Relaxed surfaces of Cu3Be (P4/mmm)

Miller indices refer to the conventional cell with roughly a = 2.6 Å, c = 6.3 Å. A slab's termination, or an adsorbate's site, needn't be the most stable one. Unless it was free, the lattice is the bulk crystal's, which may come from another functional.

A (001) slab (2 Be and 6 Cu atoms), relaxed in RPBE with the first 4 atoms held:
8
Lattice="2.6591 0 0 0 2.6591 0 0 0 25.049" pbc="T T F"
Cu 1.33 1.33 5.791
Be 0 0 7.141
Cu 1.33 1.33 8.596
Cu 0 0 10.383
Cu 1.33 1.33 12.166
Be 0 0 13.556
Cu 1.33 1.33 14.984
Cu 0 0 16.716

A (001) slab with F added as an adsorbate (16 Be, 48 Cu and 1 F atoms), relaxed in RPBE with the first 32 atoms held:
65
Lattice="5.3182 5.3182 0 -5.3182 5.3182 0 0 0 25.049" pbc="T T F"
Cu -1.33 1.33 5.791
Cu 1.33 1.33 5.791
Cu -3.989 3.989 5.791
Cu -1.33 3.989 5.791
Cu 1.33 3.989 5.791
Cu 3.989 3.989 5.791
Cu -1.33 6.648 5.791
Cu 1.33 6.648 5.791
Be 0 0 7.141
Be -2.659 2.659 7.141
Be 0 2.659 7.141
Be 2.659 2.659 7.141
Be -2.659 5.318 7.141
Be 0 5.318 7.141
Be 2.659 5.318 7.141
Be 0 7.977 7.141
Cu -1.33 1.33 8.596
Cu 1.33 1.33 8.596
Cu -3.989 3.989 8.596
Cu -1.33 3.989 8.596
Cu 1.33 3.989 8.596
Cu 3.989 3.989 8.596
Cu -1.33 6.648 8.596
Cu 1.33 6.648 8.596
Cu 0 0 10.383
Cu -2.659 2.659 10.383
Cu 0 2.659 10.383
Cu 2.659 2.659 10.383
Cu -2.659 5.318 10.383
Cu 0 5.318 10.383
Cu 2.659 5.318 10.383
Cu 0 7.977 10.383
Cu -3.989 3.995 12.155
Cu -1.329 3.983 12.155
Cu 1.329 3.983 12.155
Cu 3.989 3.995 12.155
Cu -3.981 6.648 12.16
Cu -1.337 6.648 12.153
Cu 1.337 6.648 12.153
Cu 3.981 6.648 12.16
Be 0 0.012 13.522
Be 0 2.647 13.522
Be -2.668 2.679 13.539
Be 2.668 2.679 13.539
Be -2.65 5.299 13.539
Be 0 5.317 13.513
Be 2.65 5.299 13.539
Be 0 7.979 13.513
Cu -1.327 1.33 14.946
Cu 1.327 1.33 14.946
Cu -1.325 6.648 14.927
Cu 1.325 6.648 14.927
Cu -1.302 3.963 14.961
Cu 1.302 3.963 14.961
Cu -1.302 9.332 14.961
Cu 1.302 9.332 14.961
Cu -2.61 5.308 16.647
Cu 2.61 5.308 16.647
Cu -2.61 7.988 16.647
Cu 2.61 7.988 16.647
Cu 0 5.342 16.673
Cu 0 7.954 16.673
Cu 0 2.705 16.773
Cu 0 10.59 16.773
F 0 1.33 18.231

A (001) slab with F added as an adsorbate (16 Be, 48 Cu and 1 F atoms), relaxed in RPBE with the first 32 atoms held:
65
Lattice="5.3182 5.3182 0 -5.3182 5.3182 0 0 0 25.049" pbc="T T F"
Cu -1.33 1.33 5.791
Cu 1.33 1.33 5.791
Cu -3.989 3.989 5.791
Cu -1.33 3.989 5.791
Cu 1.33 3.989 5.791
Cu 3.989 3.989 5.791
Cu -1.33 6.648 5.791
Cu 1.33 6.648 5.791
Be 0 0 7.141
Be -2.659 2.659 7.141
Be 0 2.659 7.141
Be 2.659 2.659 7.141
Be -2.659 5.318 7.141
Be 0 5.318 7.141
Be 2.659 5.318 7.141
Be 0 7.977 7.141
Cu -1.33 1.33 8.596
Cu 1.33 1.33 8.596
Cu -3.989 3.989 8.596
Cu -1.33 3.989 8.596
Cu 1.33 3.989 8.596
Cu 3.989 3.989 8.596
Cu -1.33 6.648 8.596
Cu 1.33 6.648 8.596
Cu 0 0 10.383
Cu -2.659 2.659 10.383
Cu 0 2.659 10.383
Cu 2.659 2.659 10.383
Cu -2.659 5.318 10.383
Cu 0 5.318 10.383
Cu 2.659 5.318 10.383
Cu 0 7.977 10.383
Cu -3.989 3.989 12.145
Cu 1.33 3.989 12.145
Cu -1.33 1.33 12.174
Cu 1.326 1.33 12.157
Cu -1.33 3.985 12.157
Cu 3.989 3.992 12.157
Cu -1.33 6.648 12.158
Cu 1.333 6.648 12.157
Be -2.683 2.683 13.534
Be 0.024 2.683 13.534
Be 2.65 2.668 13.528
Be -5.295 5.295 13.534
Be -2.668 5.309 13.528
Be 0.009 5.309 13.528
Be 2.635 5.295 13.534
Be 0.009 7.986 13.528
Cu -1.33 1.33 14.877
Cu -1.33 6.648 14.925
Cu 1.318 1.33 14.954
Cu -3.989 3.989 14.995
Cu -1.33 3.977 14.954
Cu 1.33 3.989 14.995
Cu 3.989 4.001 14.954
Cu 1.342 6.648 14.954
Cu -2.68 2.68 16.707
Cu 0.021 2.68 16.707
Cu -5.297 5.297 16.707
Cu -2.642 5.335 16.674
Cu -0.017 5.335 16.674
Cu 2.638 5.297 16.707
Cu -2.642 7.96 16.674
Cu -0.017 7.96 16.674
F -1.33 1.33 17.968

A (001) slab with F added as an adsorbate (16 Be, 48 Cu and 1 F atoms), relaxed in RPBE with the first 32 atoms held:
65
Lattice="5.3182 5.3182 0 -5.3182 5.3182 0 0 0 25.049" pbc="T T F"
Cu -1.33 1.33 5.791
Cu 1.33 1.33 5.791
Cu -3.989 3.989 5.791
Cu -1.33 3.989 5.791
Cu 1.33 3.989 5.791
Cu 3.989 3.989 5.791
Cu -1.33 6.648 5.791
Cu 1.33 6.648 5.791
Be 0 0 7.141
Be -2.659 2.659 7.141
Be 0 2.659 7.141
Be 2.659 2.659 7.141
Be -2.659 5.318 7.141
Be 0 5.318 7.141
Be 2.659 5.318 7.141
Be 0 7.977 7.141
Cu -1.33 1.33 8.596
Cu 1.33 1.33 8.596
Cu -3.989 3.989 8.596
Cu -1.33 3.989 8.596
Cu 1.33 3.989 8.596
Cu 3.989 3.989 8.596
Cu -1.33 6.648 8.596
Cu 1.33 6.648 8.596
Cu 0 0 10.383
Cu -2.659 2.659 10.383
Cu 0 2.659 10.383
Cu 2.659 2.659 10.383
Cu -2.659 5.318 10.383
Cu 0 5.318 10.383
Cu 2.659 5.318 10.383
Cu 0 7.977 10.383
Cu -1.328 1.328 12.163
Cu 1.328 1.328 12.163
Cu -3.99 3.99 12.163
Cu -1.332 3.986 12.152
Cu 1.332 3.986 12.152
Cu 3.99 3.99 12.163
Cu -1.332 6.65 12.152
Cu 1.332 6.65 12.152
Be 0 0 13.536
Be -2.659 2.659 13.535
Be 0 2.664 13.525
Be 2.659 2.659 13.535
Be -2.654 5.318 13.525
Be 0 5.318 13.515
Be 2.654 5.318 13.525
Be 0 7.972 13.525
Cu -1.314 1.314 14.948
Cu 1.314 1.314 14.948
Cu -4.004 4.004 14.948
Cu -1.328 3.99 14.946
Cu 1.328 3.99 14.946
Cu 4.004 4.004 14.948
Cu -1.328 6.646 14.946
Cu 1.328 6.646 14.946
Cu -2.659 2.659 16.645
Cu 2.659 2.659 16.645
Cu 0 2.692 16.671
Cu -2.626 5.318 16.671
Cu 0 5.318 16.685
Cu 2.626 5.318 16.671
Cu 0 7.944 16.671
Cu 0 0 16.763
F 0 0 18.611
